Relaxed crystal structures

KAuTe (P63/mmc), relaxed in PBE:
{"group": "P6_3/mmc", "cell": {"a": 4.752, "c": 10.082}, "sites": [["K", "2a", 0, 0, 0], ["Au", "2c", "1/3", "2/3", 0.25], ["Te", "2d", "1/3", "2/3", 0.75]]}

LaHTe (P63/mmc), relaxed in PBE:
{"group": "P6_3/mmc", "cell": {"a": 4.244, "c": 8.822}, "sites": [["Te", "2a", 0, 0, 0], ["La", "2c", "1/3", "2/3", 0.25], ["H", "2d", "1/3", "2/3", 0.75]]}

ErHTe (P63/mmc), relaxed in PBE:
{"group": "P6_3/mmc", "cell": {"a": 3.945, "c": 8.527}, "sites": [["Te", "2a", 0, 0, 0], ["Er", "2c", "1/3", "2/3", 0.25], ["H", "2d", "1/3", "2/3", 0.75]]}

ScHS (P63/mmc), relaxed in PBE:
{"group": "P6_3/mmc", "cell": {"a": 3.503, "c": 7.131}, "sites": [["S", "2a", 0, 0, 0], ["Sc", "2c", "1/3", "2/3", 0.25], ["H", "2d", "1/3", "2/3", 0.75]]}

LaPdP (P63/mmc), relaxed in PBE:
{"group": "P6_3/mmc", "cell": {"a": 4.286, "c": 8.013}, "sites": [["La", "2a", 0, 0, 0], ["Pd", "2c", "1/3", "2/3", 0.25], ["P", "2d", "1/3", "2/3", 0.75]]}

BaPdTe (P63/mmc), relaxed in PBE:
{"group": "P6_3/mmc", "cell": {"a": 4.744, "c": 9.169}, "sites": [["Ba", "2a", 0, 0, 0], ["Pd", "2c", "1/3", "2/3", 0.25], ["Te", "2d", "1/3", "2/3", 0.75]]}

BaPdSe (P63/mmc), relaxed in PBE:
{"group": "P6_3/mmc", "cell": {"a": 4.544, "c": 8.769}, "sites": [["Ba", "2a", 0, 0, 0], ["Pd", "2c", "1/3", "2/3", 0.25], ["Se", "2d", "1/3", "2/3", 0.75]]}

BaPtTe (P63/mmc), relaxed in PBE:
{"group": "P6_3/mmc", "cell": {"a": 4.697, "c": 9.31}, "sites": [["Ba", "2a", 0, 0, 0], ["Pt", "2c", "1/3", "2/3", 0.25], ["Te", "2d", "1/3", "2/3", 0.75]]}

LiBaP (P63/mmc), relaxed in PBE:
{"group": "P6_3/mmc", "cell": {"a": 4.515, "c": 8.715}, "sites": [["Ba", "2a", 0, 0, 0], ["Li", "2c", "1/3", "2/3", 0.25], ["P", "2d", "1/3", "2/3", 0.75]]}
